Computed properties of ZrMnTe4 (P-3m1)

This crystal was built from TiMnTe4 (P-3m1; itself a constructed crystal) by replacing Ti by Zr.

How was it computed?
We optimised the atoms and lattice with plane-wave r2SCAN+rVV10 in VASP, keeping the symmetry. For comparison we relaxed it with rev-vdW-DF2 (VASP).

Computing times, on virtual CPUs of a shared AMD EPYC server
Method | k-points | One run
r2SCAN+rVV10 (VASP) | 11×11×3 | not given
rev-vdW-DF2 (VASP) | 11×11×3 | not given
MGGAC (VASP) | 11×11×3 | not given
HSE06 (VASP) | 6×6×2 | not given
PBEsol+DMFT (w2dynamics) | 10×10×4 | 7.9 min on 8 CPUs
One run is the wall time to compute the 6-atom cell from scratch, at fixed geometry with those k-points, plus any analysis of its bands, orbitals and charges, which differs between methods. DMFT's k-points and times are for primitive cells, which can have fewer atoms, and one run covers its bands and all the iterations of its loop.

r2SCAN+rVV10 tends to overstate a metal's moments. The formation energy's elemental references include antiferromagnetic fcc Mn. The density of states is a broadened average over interpolated bands, and can be 20% or more from the value at the Fermi level itself. The spins were started parallel, and another order may lie lower.

What does the calculation predict?
Formation energy (eV/atom): r2SCAN+rVV10 gives −0.721, rev-vdW-DF2 gives −0.536
Spin moment per atom (μB): r2SCAN+rVV10 gives 0.50, rev-vdW-DF2 gives 0.46
Volume per atom (Å³): r2SCAN+rVV10 gives 28.84, rev-vdW-DF2 gives 27.23
Density of states at E_F (states/eV per atom): r2SCAN+rVV10 gives 0.40, rev-vdW-DF2 gives 0.54

It has no band gap in r2SCAN+rVV10, and the states at the Fermi level are mainly Te p and Zr d. Dynamical mean-field theory (PBEsol+DMFT in w2dynamics; U = 6 eV and J = 0.76 eV on Mn d; a static U of 2 eV on Te p) describes the paramagnet at 600 K. Such results depend on U and J, and some true Mott insulators stay metals. The paramagnet is a metal whose carriers scatter strongly off the large moments of Mn, so no mass enhancement is given. It has unscreened d moments of up to 3.2 μB.

Where are the atoms?
The crystal is trigonal (P-3m1). Its primitive cell in extended XYZ format, in Å:
6
Lattice="1.9781 -3.4262 0 1.9781 3.4262 0 0 0 12.7657" pbc="T T T"
Zr 0 0 6.383
Mn 0 0 0
Te 1.978 1.142 1.472
Te 1.978 -1.142 11.294
Te 1.978 1.142 8.173
Te 1.978 -1.142 4.593